Relaxed structures: P-3m1 SrMg2Bi2(0001) on I-42d CuBS2(103)

4 cells of SrMg2Bi2(0001) on 2 of CuBS2(103), with [11-20] along [010]; the film is strained by +4.9% and +3.7% in the plane and −2.6% along its normal. The learned potential PET-MAD placed the film on the substrate, for up to three pairs of terminations. DFT then relaxed up to 6 Å on each side of the interface, with the rest of the substrate held and the rest of the film rigid, and the same atoms of each slab alone.

The interface (28 B, 24 Bi, 28 Cu, 24 Mg, 56 S and 12 Sr atoms), relaxed in r2SCAN+rVV10:
172
Lattice="4.9743 0 0 0 17.4331 0 0 0 53.76" pbc="T T F"
S 1.217 3.011 6.737
S 3.704 11.728 6.737
S 0.95 0.048 7.541
S 3.437 8.765 7.541
B 0.415 1.846 7.748
B 2.902 10.563 7.748
S 3.719 5.816 8.449
S 1.231 14.533 8.449
Cu 2.372 3.895 8.463
Cu 4.859 12.611 8.463
B 2.723 7.382 8.568
B 0.236 16.099 8.568
S 4.021 2.274 8.982
S 1.534 10.991 8.982
Cu 2.428 0.672 9.224
Cu 4.916 9.389 9.224
S 1.145 7.501 9.459
S 3.632 16.218 9.459
B 4.961 5.953 9.932
B 2.474 14.669 9.932
S 1.003 4.37 10.231
S 3.49 13.086 10.231
B 4.944 2.75 10.595
B 2.457 11.467 10.595
S 1.23 1.325 11.027
S 3.717 10.041 11.027
Cu 2.493 8.133 11.158
Cu 0.006 16.85 11.158
S 3.993 6.484 11.54
S 1.506 15.2 11.54
Cu 2.47 4.859 11.859
Cu 4.957 13.575 11.859
S 3.721 2.995 12.059
S 1.234 11.712 12.059
B 2.487 1.565 12.495
B 0 10.282 12.495
S 0.981 8.635 12.817
S 3.468 17.352 12.817
B 0 6.988 13.138
B 2.487 15.705 13.138
S 1.244 5.566 13.595
S 3.731 14.283 13.595
Cu 0 3.695 13.781
Cu 2.487 12.411 13.781
S 1.507 2.048 14.102
S 3.994 10.764 14.102
Cu 0 0.401 14.424
Cu 2.487 9.117 14.424
S 3.731 7.245 14.609
S 1.244 15.962 14.609
B 2.487 5.824 15.067
B 0 14.54 15.067
S 3.468 4.177 15.388
S 0.981 12.893 15.388
B 2.487 2.53 15.71
B 0 11.246 15.71
S 3.731 1.108 16.167
S 1.244 9.825 16.167
Cu 0 7.953 16.352
Cu 2.487 16.669 16.352
S 1.507 6.306 16.674
S 3.994 15.022 16.674
Cu 0 4.659 16.995
Cu 2.487 13.375 16.995
S 1.244 2.787 17.181
S 3.731 11.504 17.181
B 0 1.365 17.638
B 2.487 10.082 17.638
S 3.468 8.435 17.96
S 0.981 17.151 17.96
B 2.487 6.788 18.281
B 0 15.505 18.281
S 3.731 5.366 18.738
S 1.244 14.083 18.738
Cu 2.487 3.494 18.924
Cu 0 12.211 18.924
S 4.009 1.87 19.276
S 1.505 10.583 19.253
Cu 2.526 0.198 19.524
Cu 0.025 8.924 19.536
S 1.239 7.045 19.759
S 3.746 15.758 19.752
B 4.963 5.611 20.183
B 2.497 14.319 20.181
S 1.009 3.992 20.581
S 3.489 12.697 20.559
B 0.024 2.347 20.917
B 2.47 11.065 20.891
S 3.715 9.605 21.24
S 1.287 0.899 21.259
Cu 0.06 16.448 21.491
Cu 2.41 7.782 21.566
S 3.992 6.15 21.779
S 1.599 14.836 21.827
Cu 2.509 4.436 22.261
Cu 4.947 13.209 22.263
S 1.22 11.326 22.391
S 3.78 2.578 22.457
B 2.49 1.112 22.748
B 4.88 9.931 22.741
B 0.366 6.552 22.988
B 2.995 15.249 23.018
S 3.618 16.962 23.136
S 0.977 8.268 23.234
S 1.145 5.251 23.953
S 3.762 13.986 24.05
S 3.849 10.33 24.222
Cu 0.139 3.187 24.35
S 1.617 1.456 24.366
Cu 2.374 12.116 24.359
Cu 2.53 8.564 24.824
Cu 4.914 0.086 25.057
Mg 0.727 14.901 25.979
Mg 1.013 6.325 26.225
Mg 3.141 2.038 26.266
Mg 3.804 10.67 26.58
Bi 1.278 12.18 26.943
Bi 3.37 16.486 26.991
Bi 0.639 3.465 27.143
Bi 3.479 7.709 27.119
Sr 0.853 0.514 28.987
Sr 3.521 13.663 29.03
Sr 3.304 4.87 29.08
Sr 1.042 9.227 29.068
Bi 3.424 1.994 30.997
Bi 0.936 6.352 30.997
Bi 3.424 10.71 30.997
Bi 0.936 15.069 30.997
Mg 0.939 3.454 31.892
Mg 3.426 7.812 31.892
Mg 0.939 12.17 31.892
Mg 3.426 16.529 31.892
Mg 3.429 1.988 33.923
Mg 0.942 6.346 33.923
Mg 3.429 10.705 33.923
Mg 0.942 15.063 33.923
Bi 0.939 3.449 34.819
Bi 3.427 7.808 34.819
Bi 0.939 12.166 34.819
Bi 3.427 16.524 34.819
Sr 0.938 0.541 36.776
Sr 3.425 4.899 36.776
Sr 0.938 9.257 36.776
Sr 3.425 13.615 36.776
Bi 3.424 1.994 38.728
Bi 0.936 6.352 38.728
Bi 3.424 10.71 38.728
Bi 0.936 15.069 38.728
Mg 0.939 3.454 39.623
Mg 3.426 7.812 39.623
Mg 0.939 12.17 39.623
Mg 3.426 16.529 39.623
Mg 3.429 1.988 41.654
Mg 0.942 6.346 41.654
Mg 3.429 10.705 41.654
Mg 0.942 15.063 41.654
Bi 0.939 3.449 42.55
Bi 3.427 7.808 42.55
Bi 0.939 12.166 42.55
Bi 3.427 16.524 42.55
Sr 0.942 0.541 44.526
Sr 3.43 4.899 44.526
Sr 0.942 9.258 44.526
Sr 3.43 13.616 44.526
Bi 3.424 1.986 46.59
Bi 0.937 6.344 46.59
Bi 3.424 10.702 46.59
Bi 0.937 15.061 46.59
Mg 0.935 3.444 47.043
Mg 3.422 7.802 47.043
Mg 0.935 12.161 47.043
Mg 3.422 16.519 47.043

The strained slab of P-3m1 SrMg2Bi2(0001) alone (24 Bi, 24 Mg and 12 Sr atoms), relaxed in r2SCAN+rVV10:
60
Lattice="4.9743 0 0 0 17.4331 0 0 0 33.6" pbc="T T F"
Mg 3.429 1.973 6.499
Mg 0.942 6.332 6.499
Mg 3.429 10.691 6.5
Mg 0.942 15.048 6.499
Bi 0.942 3.432 6.979
Bi 3.429 7.791 6.978
Bi 0.942 12.148 6.979
Bi 3.429 16.506 6.979
Sr 0.942 0.517 9.08
Sr 3.429 4.875 9.079
Sr 0.942 9.233 9.08
Sr 3.43 13.591 9.08
Bi 3.429 1.971 11.017
Bi 0.942 6.329 11.017
Bi 3.429 10.687 11.017
Bi 0.942 15.046 11.017
Mg 0.944 3.431 11.913
Mg 3.431 7.789 11.913
Mg 0.944 12.147 11.913
Mg 3.431 16.505 11.913
Mg 3.434 1.965 13.943
Mg 0.947 6.323 13.943
Mg 3.434 10.682 13.943
Mg 0.947 15.04 13.943
Bi 0.945 3.426 14.84
Bi 3.432 7.784 14.84
Bi 0.945 12.143 14.84
Bi 3.432 16.501 14.84
Sr 0.944 0.517 16.797
Sr 3.431 4.876 16.797
Sr 0.944 9.234 16.797
Sr 3.431 13.592 16.797
Bi 3.429 1.971 18.748
Bi 0.942 6.329 18.748
Bi 3.429 10.687 18.748
Bi 0.942 15.046 18.748
Mg 0.944 3.431 19.644
Mg 3.431 7.789 19.644
Mg 0.944 12.147 19.644
Mg 3.431 16.505 19.644
Mg 3.434 1.965 21.674
Mg 0.947 6.323 21.674
Mg 3.434 10.682 21.674
Mg 0.947 15.04 21.674
Bi 0.945 3.426 22.571
Bi 3.432 7.784 22.571
Bi 0.945 12.143 22.571
Bi 3.432 16.501 22.571
Sr 0.948 0.518 24.546
Sr 3.435 4.876 24.546
Sr 0.948 9.235 24.546
Sr 3.435 13.593 24.546
Bi 3.429 1.963 26.61
Bi 0.942 6.321 26.61
Bi 3.429 10.679 26.61
Bi 0.942 15.038 26.61
Mg 0.94 3.421 27.064
Mg 3.428 7.779 27.064
Mg 0.94 12.137 27.064
Mg 3.428 16.496 27.064

The interface (28 B, 24 Bi, 28 Cu, 24 Mg, 56 S and 12 Sr atoms), relaxed in r2SCAN+rVV10:
172
Lattice="4.9743 0 0 0 17.4331 0 0 0 53.76" pbc="T T F"
S 4.238 2.292 6.534
S 1.751 11.009 6.534
Cu 2.61 3.634 6.777
Cu 0.122 12.35 6.777
S 1.152 7.346 6.916
S 3.639 16.063 6.916
Cu 2.885 0.681 7.291
Cu 0.398 9.398 7.291
S 0.986 4.412 7.912
S 3.473 13.129 7.912
B 0.377 6.157 7.973
B 2.864 14.873 7.973
B 4.932 2.713 8.24
B 2.445 11.429 8.24
S 1.232 1.282 8.701
Cu 2.366 8.104 8.732
S 3.719 9.999 8.701
Cu 4.853 16.821 8.732
S 4.014 6.516 9.241
S 1.527 15.232 9.241
Cu 2.5 4.856 9.533
Cu 0.013 13.572 9.533
S 3.738 2.974 9.759
S 1.251 11.691 9.759
B 2.47 1.548 10.185
B 4.957 10.265 10.185
S 0.994 8.628 10.506
S 3.481 17.345 10.506
B 4.972 7.001 10.866
B 2.485 15.717 10.866
S 1.248 5.566 11.297
S 3.735 14.282 11.297
Cu 0.002 3.692 11.492
Cu 2.489 12.409 11.492
S 1.507 2.048 11.806
S 3.994 10.764 11.806
Cu 0 0.401 12.127
Cu 2.487 9.117 12.127
S 3.731 7.245 12.313
S 1.244 15.962 12.313
B 2.487 5.824 12.77
B 0 14.54 12.77
S 3.468 4.177 13.091
S 0.981 12.893 13.091
B 2.487 2.53 13.413
B 0 11.246 13.413
S 3.731 1.108 13.87
S 1.244 9.825 13.87
Cu 0 7.953 14.056
Cu 2.487 16.669 14.056
S 1.507 6.306 14.377
S 3.994 15.022 14.377
Cu 0 4.659 14.699
Cu 2.487 13.375 14.699
S 1.244 2.787 14.884
S 3.731 11.504 14.884
B 0 1.365 15.342
B 2.487 10.082 15.342
S 3.468 8.435 15.663
S 0.981 17.151 15.663
B 2.487 6.788 15.985
B 0 15.505 15.985
S 3.731 5.366 16.442
S 1.244 14.083 16.442
Cu 2.487 3.494 16.627
Cu 0 12.211 16.627
S 3.994 1.847 16.949
S 1.507 10.564 16.949
Cu 2.487 0.2 17.27
Cu 0 8.917 17.27
S 1.244 7.045 17.456
S 3.731 15.762 17.456
B 0 5.623 17.913
B 2.487 14.34 17.913
S 0.981 3.976 18.235
S 3.468 12.693 18.235
B 0.002 2.327 18.562
B 2.48 11.043 18.561
S 1.234 0.887 18.99
S 3.704 9.597 18.976
Cu 2.459 7.74 19.21
Cu 4.962 16.459 19.201
S 3.987 6.113 19.52
S 1.503 14.83 19.52
Cu 2.483 4.459 19.903
Cu 4.967 13.186 19.898
S 3.727 2.564 20.038
S 1.211 11.28 20.026
B 4.915 9.849 20.444
B 2.464 1.131 20.452
S 0.985 8.238 20.829
S 3.493 16.945 20.823
B 4.959 6.637 21.129
B 2.478 15.352 21.125
S 1.147 5.085 21.589
S 3.634 13.808 21.586
Cu 4.857 3.21 21.913
Cu 2.322 11.971 21.889
S 3.957 10.372 22.032
S 1.559 1.635 22.073
B 2.727 5.204 22.503
Cu 2.483 8.638 22.545
B 0.227 13.923 22.525
Cu 0.02 17.347 22.531
S 3.735 6.755 22.624
S 1.264 15.462 22.636
B 0.359 10.778 23.247
B 2.969 2.077 23.253
S 3.409 3.852 23.589
S 0.883 12.54 23.579
S 3.74 0.778 24.201
S 1.099 9.458 24.17
Mg 4.899 1.24 26.419
Mg 0.183 9.891 26.5
Mg 2.563 14.229 26.627
Mg 2.509 5.491 26.712
Bi 0.061 15.706 27.092
Bi 0.037 6.965 27.188
Bi 2.408 2.644 27.311
Bi 2.667 11.367 27.266
Sr 2.555 8.461 29.207
Sr 0.102 12.811 29.213
Sr 2.515 17.157 29.174
Sr 4.97 4.065 29.251
Bi 0.047 1.182 31.177
Bi 2.534 5.541 31.177
Bi 0.047 9.899 31.177
Bi 2.534 14.257 31.177
Mg 2.537 2.642 32.073
Mg 0.049 7 32.073
Mg 2.537 11.359 32.073
Mg 0.049 15.717 32.073
Mg 0.053 1.177 34.103
Mg 2.54 5.535 34.103
Mg 0.053 9.893 34.103
Mg 2.54 14.252 34.103
Bi 2.537 2.638 35
Bi 0.05 6.996 35
Bi 2.537 11.354 35
Bi 0.05 15.713 35
Sr 0.049 4.087 36.957
Sr 2.536 8.446 36.957
Sr 0.049 12.804 36.957
Sr 2.536 17.162 36.957
Bi 0.047 1.182 38.909
Bi 2.534 5.541 38.909
Bi 0.047 9.899 38.909
Bi 2.534 14.257 38.909
Mg 2.537 2.642 39.804
Mg 0.049 7 39.804
Mg 2.537 11.359 39.804
Mg 0.049 15.717 39.804
Mg 0.053 1.177 41.835
Mg 2.54 5.535 41.835
Mg 0.053 9.893 41.835
Mg 2.54 14.252 41.835
Bi 2.537 2.638 42.731
Bi 0.05 6.996 42.731
Bi 2.537 11.354 42.731
Bi 0.05 15.713 42.731
Sr 0.053 4.088 44.707
Sr 2.54 8.446 44.707
Sr 0.053 12.805 44.707
Sr 2.54 17.163 44.707
Bi 0.047 1.174 46.771
Bi 2.535 5.533 46.771
Bi 0.047 9.891 46.771
Bi 2.535 14.249 46.771
Mg 2.533 2.632 47.224
Mg 0.046 6.991 47.224
Mg 2.533 11.349 47.224
Mg 0.046 15.707 47.224
